Relaxed structures: MgCuPCl

A uniaxial stress strained MgCuPCl along [100]. Positive strain is tensile. Indices refer to the conventional cell of the ordered crystal (Pmm2). The atoms and the rest of the lattice relaxed, so that the only stress is the imposed one.

MgCuPCl (Pmm2), unstable to distortion according to a learned potential, relaxed in PBE (VASP):
{"group": "Pmm2", "cell": {"a": 3.496, "b": 4.266, "c": 6.12}, "sites": [["Cl", "1b", 0, 0.5, 0.8196], ["Cu", "1a", 0, 0, 0.5327], ["Mg", "1d", 0.5, 0.5, 0.0989], ["P", "1c", 0.5, 0, 0.3126]]}

MgCuPCl (Pmm2), -1.5% uniaxial strain along [100], relaxed in PBE (VASP):
{"group": "Pmm2", "cell": {"a": 3.444, "b": 4.262, "c": 6.148}, "sites": [["Cl", "1b", 0, 0.5, 0.8173], ["Cu", "1a", 0, 0, 0.5356], ["Mg", "1d", 0.5, 0.5, 0.0991], ["P", "1c", 0.5, 0, 0.3118]]}

MgCuPCl (Pmm2), -0.75% uniaxial strain along [100], relaxed in PBE (VASP):
{"group": "Pmm2", "cell": {"a": 3.47, "b": 4.264, "c": 6.134}, "sites": [["Cl", "1b", 0, 0.5, 0.8184], ["Cu", "1a", 0, 0, 0.5342], ["Mg", "1d", 0.5, 0.5, 0.099], ["P", "1c", 0.5, 0, 0.3122]]}

MgCuPCl (Pmm2), +0.75% uniaxial strain along [100], relaxed in PBE (VASP):
{"group": "Pmm2", "cell": {"a": 3.522, "b": 4.267, "c": 6.105}, "sites": [["Cl", "1b", 0, 0.5, 0.8207], ["Cu", "1a", 0, 0, 0.5313], ["Mg", "1d", 0.5, 0.5, 0.0987], ["P", "1c", 0.5, 0, 0.3131]]}

MgCuPCl (Pmm2), +1.5% uniaxial strain along [100], relaxed in PBE (VASP):
{"group": "Pmm2", "cell": {"a": 3.549, "b": 4.268, "c": 6.09}, "sites": [["Cl", "1b", 0, 0.5, 0.8217], ["Cu", "1a", 0, 0, 0.5301], ["Mg", "1d", 0.5, 0.5, 0.0985], ["P", "1c", 0.5, 0, 0.3135]]}

MgCuPCl (Pmm2), +1.5% uniaxial strain along [100], other dimensions held, relaxed in PBE (VASP):
{"group": "Pmm2", "cell": {"a": 3.549, "b": 4.265, "c": 6.12}, "sites": [["Cl", "1b", 0, 0.5, 0.8228], ["Cu", "1a", 0, 0, 0.529], ["Mg", "1d", 0.5, 0.5, 0.0985], ["P", "1c", 0.5, 0, 0.3135]]}
